Relaxed structures from a DFT study of the gas-phase addition OsO4 + SiH4 → OsH(O)3(SiH3O)

They can include metastable forms and fragments. Learned potentials proposed many of the starting structures.

A free molecule (4 H, 4 O, 1 Os and 1 Si atoms, singlet), relaxed in ωB97X-D3(BJ):
10
pbc="F F F"
Os 0.122 -0.57 -1.42
H -1.035 -0.948 -0.338
O -0.519 -1.987 -2.106
O -0.195 0.574 -2.614
O 1.707 -1.039 -1.09
O 0.187 0.81 -0.082
Si -0.016 0.796 1.555
H -1.217 -0.023 1.882
H -0.205 2.194 2.005
H 1.171 0.192 2.21
